Relaxed crystal structures

Sc3Ir3GaGe2 (P-62m), relaxed in r2SCAN:
{"group": "P-62m", "cell": {"a": 6.673, "c": 3.823}, "sites": [["Sc", "3f", 0.4172, 0, 0], ["Ir", "3g", 0.7532, 0, 0.5], ["Ge", "2d", "1/3", "2/3", 0.5], ["Ga", "1a", 0, 0, 0]]}

Sc3PtAl3Ge2 (P-62m), relaxed in r2SCAN:
{"group": "P-62m", "cell": {"a": 6.688, "c": 4.063}, "sites": [["Sc", "3f", 0.4163, 0, 0], ["Pt", "1a", 0, 0, 0], ["Al", "3g", 0.7612, 0, 0.5], ["Ge", "2d", "1/3", "2/3", 0.5]]}
